Relaxed structures from a DFT study of Si on Y's site next to interstitial O in Y2O3 (Ia-3); on the Y site with 6 O at 2.25 to 2.33 Å

They can include metastable forms, forms that only their symmetry keeps from distorting, and reference structures, such as a clean host or a free molecule. Many lattices were held, and may come from another functional. Learned potentials proposed many of the starting structures, and made any amorphous part.

A supercell with the defect (97 O, 1 Si and 63 Y atoms, charge +1), relaxed in r2SCAN:
161
Lattice="0 -10.6089 -10.6089 -10.6089 10.6089 0 10.6089 0 -10.6089" pbc="T T T"
O 6.802 -6.687 -20.174
O 9.588 -9.12 -19.83
O 1.532 -1.005 -19.461
Y 7.616 -5.299 -18.565
Y -2.291 -0.005 -18.557
Si 2.431 -0.143 -18.384
Y 5.291 -2.618 -18.325
Y 0.008 2.665 -18.236
O 9.248 -6.365 -17.426
O 3.905 -4.14 -17.419
O 3.402 -1.059 -17.421
O 1.453 0.799 -17.445
O 6.343 -6.779 -17.293
O 1.021 -3.829 -17.281
O -1.038 -1.503 -17.276
O 6.788 -3.911 -16.977
O -1.437 1.38 -16.955
Y 7.954 -7.603 -15.92
Y 5.301 -5.269 -15.93
Y 2.586 -2.983 -15.93
Y -2.664 -2.33 -15.915
Y 2.715 2.319 -15.89
Y 0 5.301 -15.905
Y -0.041 -0.024 -15.845
O 3.816 -6.659 -14.883
O -1.491 -3.94 -14.868
O 9.117 -3.921 -14.875
O 1.506 -1.375 -14.867
O -3.803 1.387 -14.891
O 4.233 -3.757 -14.569
O -4.255 -1.492 -14.554
O 1.042 1.489 -14.558
O 1.391 -4.245 -14.453
O 6.32 -1.471 -14.546
O -1.051 3.812 -14.539
O 3.931 -9.551 -14.426
O 6.676 -6.326 -14.438
O -1.373 -1.065 -14.409
O 3.93 1.019 -14.387
Y 5.303 -7.947 -13.608
Y -0.002 -2.67 -13.592
Y -2.316 -5.319 -13.266
Y 3.005 -5.293 -13.272
Y -2.987 0.013 -13.284
Y 7.611 -0.008 -13.259
Y -2.314 5.311 -13.263
Y 2.309 0.001 -13.239
Y -5.288 -2.678 -12.955
Y -0.001 -7.957 -12.926
Y 5.297 -2.64 -12.918
Y 0 2.656 -12.92
O -6.649 -1.061 -12.164
O 1.379 -6.338 -12.109
O -3.924 -4.28 -12.102
O 6.678 -4.256 -12.099
O 3.927 -1.041 -12.087
O -1.374 1.047 -12.113
O 1.377 4.261 -12.099
O 4.244 -6.799 -11.987
O -1.045 -3.82 -11.996
O 1.039 -1.5 -11.984
O -4.254 1.481 -12.001
O 6.365 1.496 -11.983
O 4.263 3.806 -11.975
O -1.047 6.804 -11.986
O -1.491 -6.691 -11.658
O 3.81 -3.927 -11.66
O -3.749 -1.41 -11.709
O -1.491 3.933 -11.654
O 1.5 -9.22 -11.646
O 6.804 -1.375 -11.646
O 1.489 1.381 -11.649
Y 0.01 -10.569 -10.618
Y 2.592 -7.575 -10.61
Y -0.01 -5.288 -10.61
Y -2.638 -3.013 -10.614
Y -7.881 -2.33 -10.622
Y 2.653 -2.309 -10.6
Y -5.2 -0.121 -10.643
Y -0.009 -0.002 -10.608
Y 5.307 0.002 -10.6
Y -2.66 2.313 -10.611
Y 7.959 2.31 -10.601
Y 2.652 2.996 -10.603
Y -5.309 5.295 -10.606
Y 0.003 5.31 -10.618
Y -2.651 7.618 -10.612
O -6.697 1.323 -9.75
O 1.499 -3.926 -9.559
O -1.505 -1.379 -9.561
O 3.818 1.383 -9.564
O -3.82 3.924 -9.566
O 1.489 6.721 -9.555
O -1.417 9.232 -9.557
O -6.197 -1.645 -9.433
O 0.997 -6.761 -9.235
O -4.237 -3.828 -9.225
O 4.262 -1.489 -9.227
O -1.049 1.491 -9.231
O 1.048 3.83 -9.23
O -4.26 6.8 -9.235
O -1.371 -4.257 -9.117
O 1.371 -1.043 -9.112
O -3.929 1.037 -9.12
O 6.701 1.041 -9.107
O -6.702 4.214 -9.113
O 3.931 4.274 -9.099
O -1.373 6.351 -9.116
O -7.726 1.268 -8.698
Y -0.003 -2.65 -8.291
Y -5.3 2.64 -8.253
Y 5.309 2.652 -8.297
Y -0.024 7.909 -8.272
Y 2.304 -5.311 -7.955
Y -2.317 0.003 -7.956
Y 2.994 0.001 -7.955
Y -2.996 5.304 -7.964
Y 2.312 5.313 -7.961
Y 0.004 2.65 -7.619
Y -5.307 7.956 -7.613
O -3.998 -1.036 -6.804
O 1.376 1.042 -6.793
O -1.364 4.26 -6.803
O -6.688 6.338 -6.805
O -3.916 9.564 -6.805
O 1.042 -3.829 -6.677
O -1.068 -1.494 -6.678
O 4.263 1.493 -6.686
O -4.215 3.848 -6.71
O -6.147 1.74 -6.459
O -1.497 1.375 -6.35
O -9.12 3.861 -6.361
O 1.506 3.931 -6.355
O 3.809 -1.38 -6.345
O -3.82 6.682 -6.348
Y -2.678 -2.307 -5.305
Y -0.003 0 -5.3
Y 5.304 0.001 -5.311
Y -5.29 0.102 -5.331
Y 2.657 2.312 -5.308
Y -2.655 2.998 -5.32
Y -5.31 5.286 -5.321
Y -0.006 5.279 -5.303
Y -7.957 7.612 -5.302
O -3.807 1.369 -4.263
O 1.492 -1.378 -4.241
O -6.811 3.925 -4.233
O 1.046 1.494 -3.924
O -1.049 3.797 -3.929
O -6.346 6.783 -3.943
O -1.383 -1.045 -3.804
O -3.933 4.251 -3.82
O -9.237 6.348 -3.808
Y 0.001 -2.644 -2.982
Y -5.3 2.653 -2.981
Y 2.329 0.004 -2.651
Y -7.62 5.302 -2.65
O -1.355 1.021 -1.469
O -9.55 9.131 -1.314
O -6.795 6.67 -1.059
Y -5.298 5.298 0
